Relaxed structures: RuB

In RuB, every Ru atom was replaced by Rh or Os. Each began in the structure of RuB, and the atoms and the lattice relaxed within its symmetry.

RuB (P-6m2), relaxed in SG4 (VASP):
{"group": "P-6m2", "cell": {"a": 2.838, "c": 2.839}, "sites": [["B", "1b", 0, 0, 0.5], ["Ru", "1e", "2/3", "1/3", 0]]}

RuB (P-6m2), relaxed in TPSS (VASP):
{"group": "P-6m2", "cell": {"a": 2.854, "c": 2.858}, "sites": [["B", "1b", 0, 0, 0.5], ["Ru", "1e", "2/3", "1/3", 0]]}

RuB (P-6m2), relaxed in BLYP (SIESTA):
{"group": "P-6m2", "cell": {"a": 2.925, "c": 2.896}, "sites": [["B", "1b", 0, 0, 0.5], ["Ru", "1e", "2/3", "1/3", 0]]}

RhB (P-6m2), relaxed in r2SCAN (VASP):
{"group": "P-6m2", "cell": {"a": 2.973, "c": 2.718}, "sites": [["B", "1b", 0, 0, 0.5], ["Rh", "1e", "2/3", "1/3", 0]]}

RhB (P-6m2), relaxed in PBEsol (VASP):
{"group": "P-6m2", "cell": {"a": 2.951, "c": 2.711}, "sites": [["B", "1b", 0, 0, 0.5], ["Rh", "1e", "2/3", "1/3", 0]]}

RhB (P-6m2), relaxed in HSE06 (VASP):
{"group": "P-6m2", "cell": {"a": 2.944, "c": 2.715}, "sites": [["B", "1b", 0, 0, 0.5], ["Rh", "1e", "2/3", "1/3", 0]]}

RhB (P-6m2), relaxed in BLYP (SIESTA):
{"group": "P-6m2", "cell": {"a": 3.047, "c": 2.767}, "sites": [["B", "1b", 0, 0, 0.5], ["Rh", "1e", "2/3", "1/3", 0]]}

OsB (P-6m2), relaxed in r2SCAN (VASP):
{"group": "P-6m2", "cell": {"a": 2.888, "c": 2.871}, "sites": [["B", "1b", 0, 0, 0.5], ["Os", "1e", "2/3", "1/3", 0]]}

OsB (P-6m2), relaxed in PBEsol (VASP):
{"group": "P-6m2", "cell": {"a": 2.876, "c": 2.865}, "sites": [["B", "1b", 0, 0, 0.5], ["Os", "1e", "2/3", "1/3", 0]]}

OsB (P-6m2), relaxed in SG4 (VASP):
{"group": "P-6m2", "cell": {"a": 2.872, "c": 2.865}, "sites": [["B", "1b", 0, 0, 0.5], ["Os", "1e", "2/3", "1/3", 0]]}

OsB (P-6m2), relaxed in LDA (GPAW):
{"group": "P-6m2", "cell": {"a": 2.851, "c": 2.837}, "sites": [["B", "1b", 0, 0, 0.5], ["Os", "1e", "2/3", "1/3", 0]]}

OsB (P-6m2), relaxed in TPSS (VASP):
{"group": "P-6m2", "cell": {"a": 2.884, "c": 2.878}, "sites": [["B", "1b", 0, 0, 0.5], ["Os", "1e", "2/3", "1/3", 0]]}

OsB (P-6m2), relaxed in HSE06 (VASP):
{"group": "P-6m2", "cell": {"a": 2.871, "c": 2.867}, "sites": [["B", "1b", 0, 0, 0.5], ["Os", "1e", "2/3", "1/3", 0]]}

OsB (P-6m2), relaxed in BLYP (SIESTA):
{"group": "P-6m2", "cell": {"a": 2.95, "c": 2.914}, "sites": [["B", "1b", 0, 0, 0.5], ["Os", "1e", "2/3", "1/3", 0]]}
